Relaxed point defects in BaLu2Se4 (Pnma)

Each is one defect in a periodic cell, named by the atoms that it adds and removes. Nearby atoms may have rearranged, and its site needn't be the most stable one. Unless it was free, the lattice is the bulk crystal's, which may come from another functional.

Se in place of one Ba atom (Ba11Lu24Se49, charge -2), loosely relaxed in r2SCAN:
84
Lattice="0 -12.3621 0 -12.6883 0 0 0 0 -14.9248" pbc="T T T"
Se -4.821 -11.29 -14.578
Se -4.812 -7.181 -14.558
Se -4.869 -3.112 -14.527
Se -1.065 -11.299 -13.865
Se -1.076 -7.182 -13.81
Se -1.07 -3.109 -13.84
Lu -7.376 -11.313 -13.476
Lu -7.371 -7.187 -13.468
Lu -7.399 -3.075 -13.47
Lu -11.917 -1 -13.369
Lu -11.913 -9.264 -13.344
Lu -11.907 -5.155 -13.271
Se -10.095 -11.323 -12.604
Se -10.089 -7.203 -12.574
Se -10.113 -3.074 -12.59
Ba -3.291 -9.259 -12.508
Ba -3.317 -5.14 -12.475
Ba -3.311 -1.011 -12.514
Se -6.68 -9.252 -11.722
Se -6.696 -5.131 -11.708
Se -6.689 -1.013 -11.724
Se -0.322 -9.271 -10.737
Se -0.331 -5.14 -10.705
Se -0.33 -1.013 -10.749
Ba -9.648 -9.262 -9.953
Ba -9.648 -5.136 -9.951
Ba -9.654 -1.017 -9.961
Se -3.761 -11.32 -9.894
Se -3.75 -7.198 -9.859
Se -3.75 -3.074 -9.862
Lu -5.563 -9.268 -9.096
Lu -5.556 -5.133 -9.108
Lu -5.562 -1.005 -9.095
Lu -1.06 -11.325 -8.938
Lu -1.021 -7.234 -8.947
Lu -1.019 -3.053 -8.95
Se -7.435 -11.32 -8.62
Se -7.428 -7.186 -8.646
Se -7.427 -3.082 -8.638
Se -11.14 -11.322 -7.894
Se -11.124 -7.191 -7.875
Se -11.125 -3.087 -7.869
Se -1.564 -9.271 -7.149
Se -1.565 -5.154 -7.11
Se -1.553 -1.018 -7.146
Se -5.268 -9.258 -6.379
Se -5.246 -5.149 -6.361
Se -5.265 -1.012 -6.377
Lu -11.709 -9.278 -6.024
Lu -11.676 -5.153 -6.027
Lu -11.693 -0.986 -6.03
Lu -7.111 -7.224 -5.898
Lu -7.095 -3.052 -5.891
Lu -7.05 -11.314 -5.836
Se -8.964 -9.248 -5.211
Se -8.942 -5.132 -5.153
Se -8.946 -1.028 -5.178
Ba -3.036 -7.388 -4.988
Ba -3.036 -2.988 -5.045
Se -12.282 -11.311 -4.27
Se -12.358 -7.204 -4.262
Se -12.363 -3.073 -4.275
Se -6.034 -7.175 -3.259
Se -5.989 -3.075 -3.256
Se -3.05 -0.21 -3.319
Se -6.292 -11.23 -3.184
Ba -9.369 -7.244 -2.553
Ba -9.463 -11.318 -2.513
Ba -9.329 -3.062 -2.527
Se -2.571 -5.151 -2.393
Se -2.641 -9.141 -2.2
Lu -0.939 -11.346 -1.807
Lu -0.581 -3.297 -1.673
Lu -0.778 -7.242 -1.641
Lu -5.309 -0.945 -1.58
Lu -5.376 -9.244 -1.517
Lu -5.315 -5.129 -1.496
Se -2.517 -1.381 -1.32
Se -11.644 -9.289 -1.172
Se -11.607 -1.054 -1.195
Se -11.487 -5.24 -1.09
Se -7.95 -9.233 -0.366
Se -7.906 -5.144 -0.42
Se -7.898 -1.014 -0.401

Se in place of one Ba atom (Ba11Lu24Se49, charge -4), relaxed in r2SCAN:
84
Lattice="0 -12.3621 0 -12.6883 0 0 0 0 -14.9248" pbc="T T T"
Se -4.819 -11.275 -14.612
Se -4.823 -7.193 -14.557
Se -4.857 -3.156 -14.529
Se -1.069 -11.331 -13.91
Se -1.041 -7.193 -13.761
Se -0.954 -3.213 -13.654
Lu -7.368 -11.347 -13.522
Lu -7.359 -7.202 -13.462
Lu -7.367 -3.076 -13.498
Lu -11.914 -9.305 -13.373
Lu -11.912 -1.021 -13.347
Lu -11.84 -5.2 -13.246
Ba -3.265 -1.062 -12.671
Se -10.085 -11.344 -12.595
Se -10.061 -3.089 -12.563
Ba -3.27 -9.287 -12.544
Se -10.06 -7.256 -12.537
Ba -3.302 -5.167 -12.487
Se -6.665 -9.283 -11.732
Se -6.686 -5.142 -11.706
Se -6.668 -1.018 -11.747
Se -0.315 -9.288 -10.727
Se -0.287 -5.183 -10.653
Se -0.316 -1.03 -10.725
Ba -9.644 -1.036 -9.956
Se -3.747 -11.345 -9.934
Ba -9.647 -9.281 -9.944
Se -3.745 -7.218 -9.869
Ba -9.636 -5.157 -9.935
Se -3.737 -3.092 -9.898
Lu -5.551 -9.293 -9.112
Lu -5.539 -5.143 -9.1
Lu -5.547 -1.027 -9.137
Lu -1.058 -11.346 -8.932
Lu -1.021 -7.236 -8.913
Lu -1.024 -3.091 -8.924
Se -7.418 -7.201 -8.663
Se -7.423 -3.102 -8.653
Se -7.43 -11.334 -8.637
Se -11.136 -11.338 -7.89
Se -11.125 -7.203 -7.853
Se -11.12 -3.106 -7.859
Se -1.546 -1.041 -7.154
Se -1.571 -9.287 -7.141
Se -1.584 -5.147 -7.067
Se -5.276 -9.248 -6.4
Se -5.214 -5.138 -6.357
Se -5.294 -1.028 -6.437
Lu -11.717 -9.297 -6.015
Lu -11.701 -5.144 -5.994
Lu -11.695 -1.018 -6.012
Lu -7.097 -7.205 -5.911
Lu -7.065 -3.064 -5.892
Lu -7.049 -11.316 -5.832
Se -8.976 -9.235 -5.247
Se -8.943 -5.134 -5.158
Se -8.949 -1.041 -5.197
Ba -3.033 -7.405 -4.932
Ba -2.983 -2.625 -4.717
Se -12.31 -11.34 -4.283
Se -12.355 -7.215 -4.249
Se -12.335 -3.082 -4.213
Se -3.343 -11.947 -3.726
Se -6.039 -7.159 -3.27
Se -5.999 -3.056 -3.257
Se -6.527 -11.148 -3.167
Ba -9.583 -11.335 -2.47
Ba -9.37 -7.263 -2.548
Ba -9.34 -3.054 -2.512
Se -2.551 -5.163 -2.367
Lu -1.265 -11.503 -1.994
Se -2.635 -9.019 -2.047
Lu -5.133 -0.786 -1.802
Lu -5.368 -9.252 -1.56
Lu -0.729 -7.202 -1.596
Lu -5.283 -5.114 -1.495
Lu -0.636 -3.249 -1.501
Se -2.551 -1.512 -1.322
Se -11.661 -9.282 -1.178
Se -11.625 -1.077 -1.156
Se -11.454 -5.23 -1.063
Se -7.95 -9.231 -0.355
Se -7.891 -5.161 -0.426
Se -7.824 -1.021 -0.445

Se in place of one Ba atom (Ba11Lu24Se49, charge -1, atomic moments summing to 0.7 μB), loosely relaxed in r2SCAN:
84
Lattice="0 -12.3621 0 -12.6883 0 0 0 0 -14.9248" pbc="T T T"
Se -4.828 -11.312 -14.556
Se -4.813 -7.176 -14.542
Se -4.836 -3.083 -14.534
Se -1.09 -11.313 -13.872
Se -1.096 -3.088 -13.861
Se -1.079 -7.188 -13.798
Lu -7.391 -7.19 -13.462
Lu -7.39 -11.305 -13.446
Lu -7.399 -3.092 -13.447
Lu -11.931 -1.001 -13.359
Lu -11.933 -9.275 -13.329
Lu -11.922 -5.152 -13.267
Se -10.105 -11.322 -12.606
Se -10.102 -7.211 -12.596
Se -10.115 -3.077 -12.594
Ba -3.298 -9.269 -12.48
Ba -3.311 -5.141 -12.455
Ba -3.309 -1.005 -12.475
Se -6.692 -9.25 -11.723
Se -6.7 -5.142 -11.706
Se -6.702 -1.022 -11.721
Se -0.336 -9.28 -10.729
Se -0.337 -5.147 -10.71
Se -0.344 -1.026 -10.746
Ba -9.664 -9.266 -9.962
Ba -9.661 -5.15 -9.955
Ba -9.672 -1.025 -9.97
Se -3.767 -11.326 -9.871
Se -3.751 -7.205 -9.845
Se -3.756 -3.085 -9.845
Lu -5.57 -9.26 -9.098
Lu -5.57 -5.144 -9.099
Lu -5.582 -1.018 -9.105
Lu -1.058 -11.34 -8.927
Lu -1.018 -7.237 -8.941
Lu -1.019 -3.068 -8.946
Se -7.447 -3.098 -8.652
Se -7.447 -11.321 -8.64
Se -7.441 -7.199 -8.628
Se -11.129 -11.332 -7.88
Se -11.115 -7.211 -7.861
Se -11.119 -3.097 -7.857
Se -1.552 -9.283 -7.139
Se -1.57 -5.16 -7.097
Se -1.548 -1.035 -7.142
Se -5.267 -9.269 -6.384
Se -5.247 -5.154 -6.353
Se -5.283 -1.036 -6.399
Lu -11.707 -9.29 -6.02
Lu -11.679 -5.169 -6.015
Lu -11.69 -1.006 -6.033
Lu -7.046 -11.334 -5.9
Lu -7.1 -7.235 -5.878
Lu -7.108 -3.07 -5.907
Se -8.93 -1.023 -5.155
Se -8.927 -9.287 -5.149
Se -8.941 -5.144 -5.149
Ba -3.024 -7.384 -4.982
Ba -3.04 -3 -5.028
Se -12.36 -3.077 -4.265
Se -12.273 -11.335 -4.246
Se -12.335 -7.221 -4.24
Se -3.042 -0.004 -3.663
Se -5.993 -3.058 -3.25
Se -6.013 -11.311 -3.226
Se -6.008 -7.191 -3.243
Ba -9.43 -11.332 -2.523
Ba -9.354 -7.234 -2.535
Ba -9.356 -3.075 -2.537
Se -2.562 -5.136 -2.365
Se -2.622 -9.107 -2.153
Lu -0.887 -11.253 -1.785
Lu -0.596 -3.257 -1.655
Se -2.614 -1.199 -1.677
Lu -0.747 -7.205 -1.623
Lu -5.326 -9.216 -1.463
Lu -5.302 -5.127 -1.501
Lu -5.456 -1.013 -1.456
Se -11.616 -9.287 -1.155
Se -11.63 -1.028 -1.184
Se -11.494 -5.203 -1.09
Se -7.919 -9.262 -0.392
Se -7.891 -5.14 -0.412
Se -7.97 -1.021 -0.369

Se in place of one Ba atom (Ba11Lu24Se49, charge -3, atomic moments summing to 0.6 μB), relaxed in r2SCAN:
84
Lattice="0 -12.3621 0 -12.6883 0 0 0 0 -14.9248" pbc="T T T"
Se -4.815 -11.282 -14.595
Se -4.818 -7.184 -14.553
Se -4.852 -3.113 -14.547
Se -1.077 -11.327 -13.892
Se -1.059 -7.196 -13.78
Se -0.991 -3.178 -13.735
Lu -7.368 -11.332 -13.5
Lu -7.367 -7.19 -13.46
Lu -7.372 -3.071 -13.489
Lu -11.917 -9.296 -13.36
Lu -11.914 -1.019 -13.353
Lu -11.866 -5.184 -13.258
Se -10.089 -11.337 -12.597
Se -10.074 -7.24 -12.551
Se -10.079 -3.084 -12.578
Ba -3.28 -1.043 -12.598
Ba -3.281 -9.274 -12.522
Ba -3.305 -5.146 -12.485
Se -6.672 -9.266 -11.726
Se -6.685 -5.132 -11.708
Se -6.672 -1.015 -11.736
Se -0.321 -9.282 -10.731
Se -0.306 -5.164 -10.675
Se -0.324 -1.02 -10.734
Ba -9.65 -1.028 -9.959
Se -3.753 -11.334 -9.914
Ba -9.65 -9.272 -9.946
Se -3.746 -7.206 -9.863
Ba -9.642 -5.147 -9.942
Se -3.743 -3.079 -9.88
Lu -5.555 -9.28 -9.103
Lu -5.545 -5.135 -9.103
Lu -5.556 -1.012 -9.112
Lu -1.059 -11.337 -8.93
Lu -1.02 -7.235 -8.927
Lu -1.021 -3.071 -8.933
Se -7.42 -7.191 -8.651
Se -7.435 -11.322 -8.635
Se -7.426 -3.091 -8.649
Se -11.138 -11.333 -7.887
Se -11.125 -7.198 -7.86
Se -11.122 -3.096 -7.858
Se -1.571 -9.278 -7.14
Se -1.575 -5.144 -7.081
Se -1.555 -1.032 -7.147
Se -5.271 -9.254 -6.386
Se -5.227 -5.134 -6.356
Se -5.286 -1.014 -6.405
Lu -11.716 -9.29 -6.017
Lu -11.687 -5.149 -6.005
Lu -11.705 -1.003 -6.014
Lu -7.1 -7.21 -5.899
Lu -7.084 -3.053 -5.894
Lu -7.063 -11.312 -5.844
Se -8.972 -9.236 -5.23
Se -8.941 -5.133 -5.154
Se -8.953 -1.032 -5.184
Ba -3.036 -7.38 -4.965
Ba -3.016 -2.829 -4.869
Se -12.297 -11.325 -4.27
Se -12.358 -7.213 -4.252
Se -12.348 -3.082 -4.238
Se -3.222 -12.239 -3.562
Se -6.039 -7.163 -3.258
Se -6.003 -3.069 -3.258
Se -6.397 -11.173 -3.187
Ba -9.513 -11.325 -2.495
Ba -9.375 -7.256 -2.548
Ba -9.338 -3.059 -2.517
Se -2.555 -5.173 -2.371
Se -2.649 -9.08 -2.145
Lu -1.098 -11.426 -1.886
Lu -5.209 -0.867 -1.697
Lu -0.751 -7.234 -1.611
Lu -0.608 -3.26 -1.579
Lu -5.38 -9.238 -1.523
Lu -5.294 -5.117 -1.495
Se -2.537 -1.453 -1.401
Se -11.668 -9.314 -1.178
Se -11.615 -1.056 -1.17
Se -11.474 -5.24 -1.079
Se -7.956 -9.229 -0.356
Se -7.894 -5.15 -0.421
Se -7.851 -1.015 -0.43

Se in place of one Lu atom (Ba12Lu23Se49, charge +1), relaxed in r2SCAN:
84
Lattice="0 -12.3621 0 -12.6883 0 0 0 0 -14.9248" pbc="T T T"
Se -4.785 -7.207 -14.559
Se -4.785 -3.098 -14.561
Se -4.887 -11.331 -14.439
Se -1.089 -11.332 -13.799
Se -1.062 -7.21 -13.793
Se -1.059 -3.09 -13.792
Lu -7.365 -7.194 -13.471
Lu -7.363 -3.106 -13.468
Se -7.237 -11.332 -13.395
Lu -11.875 -9.267 -13.306
Lu -11.889 -5.15 -13.301
Lu -11.87 -1.029 -13.306
Se -10.049 -11.33 -12.574
Se -10.069 -7.209 -12.573
Se -10.07 -3.093 -12.573
Ba -3.281 -5.153 -12.467
Ba -3.25 -9.248 -12.438
Ba -3.248 -1.057 -12.439
Se -6.68 -9.352 -11.754
Se -6.677 -0.946 -11.759
Se -6.652 -5.151 -11.709
Se -0.303 -9.275 -10.695
Se -0.315 -5.15 -10.695
Se -0.301 -1.024 -10.696
Ba -9.654 -9.281 -9.925
Ba -9.641 -5.151 -9.93
Ba -9.654 -1.02 -9.924
Se -3.73 -11.331 -9.829
Se -3.748 -7.227 -9.83
Se -3.749 -3.075 -9.832
Lu -5.539 -5.149 -9.105
Lu -5.527 -0.996 -9.05
Lu -5.527 -9.301 -9.049
Lu -1.002 -11.331 -8.936
Lu -1.01 -7.21 -8.948
Lu -1.01 -3.089 -8.949
Se -7.412 -11.331 -8.586
Se -7.396 -7.238 -8.648
Se -7.397 -3.061 -8.645
Se -11.127 -11.331 -7.826
Se -11.131 -7.21 -7.832
Se -11.132 -3.092 -7.831
Se -1.571 -9.269 -7.095
Se -1.583 -5.148 -7.104
Se -1.568 -1.032 -7.095
Se -5.275 -9.273 -6.318
Se -5.293 -5.152 -6.346
Se -5.273 -1.031 -6.319
Lu -11.688 -9.271 -5.981
Lu -11.702 -5.151 -5.988
Lu -11.685 -1.03 -5.981
Lu -7.159 -7.214 -5.867
Lu -7.156 -3.091 -5.868
Lu -7.145 -11.333 -5.822
Se -8.957 -9.272 -5.11
Se -8.967 -5.151 -5.129
Se -8.956 -1.031 -5.11
Ba -3.044 -11.332 -4.983
Ba -3.057 -7.207 -4.995
Ba -3.055 -3.093 -4.994
Se -12.378 -11.332 -4.23
Se -12.39 -7.214 -4.231
Se -12.389 -3.088 -4.232
Se -6.024 -11.334 -3.214
Se -6.063 -7.216 -3.235
Se -6.062 -3.09 -3.231
Ba -9.392 -11.331 -2.455
Ba -9.418 -7.216 -2.486
Ba -9.41 -3.086 -2.488
Se -2.617 -5.152 -2.355
Se -2.627 -9.29 -2.307
Se -2.626 -1.014 -2.306
Lu -0.771 -11.335 -1.627
Lu -0.796 -7.212 -1.619
Lu -0.792 -3.097 -1.619
Lu -5.347 -9.236 -1.504
Lu -5.331 -5.153 -1.486
Lu -5.344 -1.065 -1.503
Se -11.605 -9.269 -1.136
Se -11.613 -5.153 -1.136
Se -11.604 -1.035 -1.137
Se -7.916 -5.15 -0.385
Se -7.872 -9.338 -0.298
Se -7.872 -0.965 -0.3

Se in place of one Lu atom (Ba12Lu23Se49, charge -1), loosely relaxed in r2SCAN:
84
Lattice="0 -12.3621 0 -12.6883 0 0 0 0 -14.9248" pbc="T T T"
Se -4.766 -7.217 -14.551
Se -4.764 -3.086 -14.572
Se -4.761 -11.327 -14.504
Se -1.046 -11.325 -13.792
Se -1.052 -7.214 -13.767
Se -1.047 -3.08 -13.764
Lu -7.342 -11.312 -13.456
Lu -7.321 -3.112 -13.474
Lu -7.318 -7.236 -13.426
Lu -11.871 -9.269 -13.304
Lu -11.881 -5.147 -13.282
Lu -11.865 -1.014 -13.297
Se -10.062 -7.208 -12.558
Se -10.058 -3.087 -12.574
Se -10.061 -11.324 -12.535
Ba -3.276 -9.27 -12.462
Ba -3.288 -5.147 -12.494
Ba -3.256 -1.024 -12.496
Se -6.628 -1.059 -11.757
Se -6.624 -9.281 -11.665
Se -6.638 -5.155 -11.699
Se -0.282 -9.266 -10.677
Se -0.298 -5.133 -10.683
Se -0.285 -1.02 -10.671
Ba -9.64 -9.238 -9.903
Se -3.677 -7.152 -9.863
Ba -9.624 -5.142 -9.924
Se -3.716 -3.093 -9.855
Ba -9.612 -1.033 -9.91
Se -3.681 -11.327 -9.831
Lu -5.514 -1.055 -9.228
Lu -5.541 -5.156 -9.079
Lu -5.416 -9.157 -9.016
Lu -0.98 -11.314 -8.918
Se -7.28 -11.238 -8.907
Lu -0.979 -7.202 -8.924
Lu -1.009 -3.082 -8.933
Se -7.399 -7.193 -8.6
Se -7.394 -3.114 -8.645
Se -11.069 -11.366 -7.77
Se -11.12 -7.182 -7.826
Se -11.142 -3.067 -7.81
Se -1.526 -9.261 -7.096
Se -1.574 -5.13 -7.089
Se -1.666 -1.025 -7.073
Se -7.625 -12.289 -6.66
Se -5.218 -9.178 -6.358
Se -5.427 -0.917 -6.424
Se -5.309 -5.105 -6.324
Lu -11.682 -5.146 -5.962
Lu -11.627 -9.237 -5.924
Lu -11.759 -1.05 -5.925
Lu -7.139 -7.309 -5.817
Lu -7.258 -3.129 -5.85
Se -9.038 -9.141 -5.063
Se -8.973 -5.17 -5.1
Ba -3.174 -11.252 -4.97
Ba -3.079 -7.194 -5.003
Ba -3.089 -3.104 -4.931
Se -9.163 -1.286 -4.845
Se -12.418 -11.315 -4.238
Se -12.434 -7.175 -4.217
Se -12.452 -3.124 -4.21
Se -5.971 -11.328 -3.197
Se -6.023 -7.206 -3.207
Se -6.04 -3.075 -3.245
Ba -9.264 -11.301 -2.641
Ba -9.405 -7.217 -2.484
Se -2.594 -9.265 -2.325
Se -2.604 -5.142 -2.315
Ba -9.414 -3.152 -2.337
Se -2.597 -1.022 -2.341
Lu -0.761 -11.33 -1.635
Lu -0.791 -7.231 -1.607
Lu -0.791 -3.068 -1.594
Lu -5.333 -9.318 -1.495
Lu -5.33 -5.152 -1.489
Lu -5.34 -0.972 -1.502
Se -11.588 -9.28 -1.131
Se -11.634 -5.162 -1.105
Se -11.589 -1.013 -1.127
Se -7.902 -9.269 -0.358
Se -7.901 -1.02 -0.36
Se -7.883 -5.187 -0.349

Se in place of one Lu atom (Ba12Lu23Se49, charge -3), relaxed in r2SCAN:
84
Lattice="0 -12.3621 0 -12.6883 0 0 0 0 -14.9248" pbc="T T T"
Se -4.757 -11.351 -14.464
Se -4.752 -7.224 -14.536
Se -4.756 -3.089 -14.528
Se -1.078 -11.333 -13.806
Se -1.076 -7.206 -13.779
Se -1.074 -3.064 -13.768
Lu -7.324 -7.216 -13.464
Lu -7.336 -11.347 -13.405
Lu -7.319 -3.089 -13.439
Lu -11.909 -9.272 -13.332
Lu -11.908 -5.129 -13.279
Lu -11.893 -1.007 -13.282
Se -10.09 -11.305 -12.565
Se -10.085 -7.192 -12.615
Se -10.078 -3.083 -12.575
Ba -3.292 -9.278 -12.429
Ba -3.299 -5.128 -12.441
Ba -3.331 -1.026 -12.34
Se -6.585 -9.214 -11.732
Se -6.65 -5.163 -11.698
Se -6.638 -1.094 -11.682
Se -0.342 -9.257 -10.705
Se -0.31 -5.136 -10.684
Se -0.318 -1.01 -10.676
Ba -9.741 -9.14 -9.955
Se -3.687 -7.148 -9.857
Ba -9.616 -5.121 -9.932
Ba -9.624 -0.98 -9.88
Se -3.753 -3.069 -9.791
Se -3.758 -11.317 -9.726
Se -7.386 -11.044 -9.304
Lu -5.451 -9.122 -9.002
Lu -5.529 -5.111 -9.039
Lu -1.04 -11.316 -8.902
Lu -1.003 -7.201 -8.915
Lu -1.044 -3.069 -8.919
Lu -5.755 -0.93 -8.838
Se -7.423 -7.17 -8.6
Se -7.427 -3.2 -8.578
Se -11.179 -11.262 -7.841
Se -11.134 -7.165 -7.825
Se -11.137 -3.087 -7.84
Se -7.905 -12.232 -7.306
Se -1.562 -9.238 -7.077
Se -1.535 -5.156 -7.082
Se -1.499 -1.03 -7.069
Se -5.267 -9.222 -6.347
Se -5.277 -5.191 -6.292
Se -4.996 -1.324 -6.289
Lu -11.624 -5.125 -5.953
Lu -11.608 -1.026 -5.963
Lu -11.641 -9.242 -5.937
Lu -7.146 -7.301 -5.823
Lu -7.081 -3.036 -5.802
Se -8.929 -5.16 -5.081
Ba -3.233 -11.363 -5.045
Se -9.057 -9.128 -5.049
Ba -3.096 -7.238 -4.993
Ba -2.97 -3.184 -4.936
Se -9.035 -1.259 -4.943
Se -12.382 -11.33 -4.243
Se -12.43 -7.162 -4.219
Se -12.374 -3.098 -4.199
Se -5.953 -11.349 -3.173
Se -6.015 -7.234 -3.18
Se -6 -3.116 -3.165
Ba -9.225 -11.329 -2.697
Ba -9.392 -7.212 -2.479
Ba -9.381 -3.125 -2.419
Se -2.589 -9.287 -2.329
Se -2.588 -5.167 -2.261
Se -2.577 -1.038 -2.325
Lu -0.752 -11.348 -1.656
Lu -0.778 -7.239 -1.619
Lu -0.765 -3.073 -1.596
Lu -5.331 -9.344 -1.47
Lu -5.32 -5.168 -1.457
Lu -5.32 -0.993 -1.474
Se -11.58 -9.29 -1.144
Se -11.612 -5.156 -1.101
Se -11.571 -1.017 -1.112
Se -7.904 -9.295 -0.355
Se -7.885 -5.161 -0.353
Se -7.892 -1.022 -0.349

Se in place of one Lu atom (Ba12Lu23Se49, charge -2, atomic moments summing to 0.7 μB), relaxed in r2SCAN:
84
Lattice="0 -12.3621 0 -12.6883 0 0 0 0 -14.9248" pbc="T T T"
Se -4.759 -7.22 -14.553
Se -4.758 -3.085 -14.563
Se -4.751 -11.33 -14.504
Se -1.045 -11.328 -13.797
Se -1.052 -7.214 -13.774
Se -1.046 -3.077 -13.767
Lu -7.31 -3.1 -13.451
Lu -7.321 -11.33 -13.433
Lu -7.311 -7.236 -13.432
Lu -11.869 -9.271 -13.308
Lu -11.88 -5.144 -13.281
Lu -11.857 -1.013 -13.293
Se -10.06 -7.209 -12.565
Se -10.056 -3.088 -12.568
Se -10.055 -11.323 -12.541
Ba -3.276 -9.273 -12.458
Ba -3.284 -5.15 -12.484
Ba -3.269 -1.026 -12.464
Se -6.61 -9.267 -11.679
Se -6.623 -5.166 -11.701
Se -6.603 -1.066 -11.734
Se -0.281 -9.26 -10.688
Se -0.289 -5.132 -10.685
Se -0.276 -1.013 -10.679
Ba -9.623 -9.248 -9.907
Se -3.683 -7.183 -9.859
Ba -9.609 -5.144 -9.928
Se -3.7 -3.105 -9.855
Ba -9.576 -1.019 -9.858
Se -3.688 -11.323 -9.825
Lu -5.516 -5.17 -9.06
Lu -5.503 -1.057 -9.112
Lu -5.45 -9.198 -9.001
Se -7.3 -11.278 -8.915
Lu -0.994 -11.309 -8.924
Lu -0.981 -7.2 -8.926
Lu -0.994 -3.072 -8.933
Se -7.373 -3.148 -8.672
Se -7.402 -7.199 -8.608
Se -11.113 -11.318 -7.791
Se -11.118 -7.176 -7.829
Se -11.118 -3.072 -7.815
Se -1.538 -9.249 -7.097
Se -1.556 -5.132 -7.101
Se -1.594 -1.02 -7.097
Se -8.006 -12.339 -6.748
Se -5.206 -1.102 -6.402
Se -5.24 -9.173 -6.343
Se -5.326 -5.107 -6.312
Lu -11.656 -5.131 -5.954
Lu -11.634 -9.226 -5.925
Lu -7.218 -2.972 -5.891
Lu -11.737 -1.04 -5.94
Lu -7.151 -7.274 -5.822
Se -8.952 -5.127 -5.107
Ba -3.22 -11.294 -5.022
Se -9.054 -9.103 -5.045
Ba -3.091 -7.188 -5.013
Ba -3.091 -3.1 -4.976
Se -9.204 -1.29 -4.795
Se -12.42 -11.312 -4.244
Se -12.439 -7.161 -4.219
Se -12.461 -3.113 -4.214
Se -5.982 -11.331 -3.194
Se -6.027 -7.206 -3.202
Se -6.05 -3.08 -3.224
Ba -9.26 -11.285 -2.643
Ba -9.401 -7.197 -2.481
Se -2.599 -9.268 -2.34
Se -2.609 -5.144 -2.307
Ba -9.4 -3.16 -2.334
Se -2.598 -1.02 -2.341
Lu -0.767 -11.331 -1.647
Lu -0.8 -7.229 -1.617
Lu -0.796 -3.066 -1.606
Lu -5.337 -9.322 -1.496
Lu -5.334 -5.144 -1.489
Lu -5.342 -0.979 -1.506
Se -11.591 -9.275 -1.137
Se -11.636 -5.16 -1.106
Se -11.588 -1.012 -1.129
Se -7.901 -9.277 -0.349
Se -7.88 -5.179 -0.336
Se -7.899 -1.019 -0.35

Ba in place of one Se atom (Ba13Lu24Se47, charge +2, atomic moments summing to 0.8 μB), loosely relaxed in r2SCAN:
84
Lattice="0 -12.3621 0 -12.6883 0 0 0 0 -14.9248" pbc="T T T"
Se -4.365 -11.335 -14.656
Se -4.815 -7.232 -14.529
Se -4.812 -3.072 -14.528
Ba -10.046 -11.343 -14.015
Se -1.271 -7.052 -13.831
Se -1.278 -3.252 -13.833
Se -0.872 -11.334 -13.659
Lu -6.687 -11.331 -13.488
Lu -7.363 -7.203 -13.427
Lu -7.361 -3.095 -13.426
Lu -11.925 -5.148 -13.28
Lu -12.242 -8.901 -13.176
Lu -12.252 -1.406 -13.182
Se -10.123 -7.248 -12.587
Se -10.125 -3.04 -12.588
Ba -3.441 -5.156 -12.351
Ba -3.293 -9.233 -12.334
Ba -3.294 -1.075 -12.334
Se -6.677 -9.289 -11.688
Se -6.737 -5.15 -11.666
Se -6.672 -1.009 -11.687
Se -0.352 -5.15 -10.671
Se -0.371 -9.254 -10.607
Se -0.368 -1.045 -10.608
Ba -9.689 -9.272 -9.881
Ba -9.687 -5.147 -9.915
Ba -9.689 -1.016 -9.877
Se -3.767 -11.333 -9.786
Se -3.772 -7.208 -9.744
Se -3.773 -3.094 -9.748
Lu -5.578 -9.27 -9.038
Lu -5.603 -5.15 -9.036
Lu -5.579 -1.032 -9.037
Lu -1.066 -11.331 -8.861
Lu -1.043 -7.179 -8.871
Lu -1.042 -3.122 -8.873
Se -7.444 -11.329 -8.603
Se -7.456 -7.219 -8.589
Se -7.458 -3.081 -8.588
Se -11.17 -11.329 -7.804
Se -11.148 -7.208 -7.8
Se -11.147 -3.089 -7.801
Se -1.585 -9.267 -7.046
Se -1.572 -5.149 -7.027
Se -1.584 -1.032 -7.045
Se -5.276 -9.261 -6.309
Se -5.289 -5.151 -6.306
Se -5.274 -1.038 -6.307
Lu -11.703 -9.27 -5.956
Lu -11.702 -1.026 -5.956
Lu -7.105 -11.331 -5.876
Lu -11.667 -5.148 -5.95
Lu -7.152 -7.201 -5.837
Lu -7.15 -3.098 -5.837
Se -8.954 -9.264 -5.154
Se -8.953 -1.036 -5.151
Se -8.956 -5.149 -5.065
Ba -3.051 -11.331 -4.975
Ba -3.068 -7.205 -4.984
Ba -3.067 -3.097 -4.985
Se -12.359 -11.33 -4.163
Se -12.35 -7.218 -4.194
Se -12.349 -3.082 -4.193
Se -5.993 -11.333 -3.226
Se -6.039 -7.211 -3.207
Se -6.039 -3.097 -3.205
Ba -9.354 -11.328 -2.725
Se -2.545 -9.26 -2.362
Ba -9.376 -7.222 -2.446
Ba -9.375 -3.077 -2.445
Se -2.543 -1.048 -2.367
Se -2.621 -5.156 -2.349
Lu -0.78 -7.168 -1.66
Lu -0.781 -3.152 -1.66
Lu -0.788 -11.338 -1.559
Lu -5.231 -9.234 -1.543
Lu -5.228 -1.071 -1.544
Lu -5.34 -5.153 -1.441
Se -11.591 -5.154 -1.101
Se -11.594 -9.246 -0.992
Se -11.596 -1.062 -0.996
Se -7.799 -9.399 -0.319
Se -7.921 -5.15 -0.343
Se -7.793 -0.906 -0.323
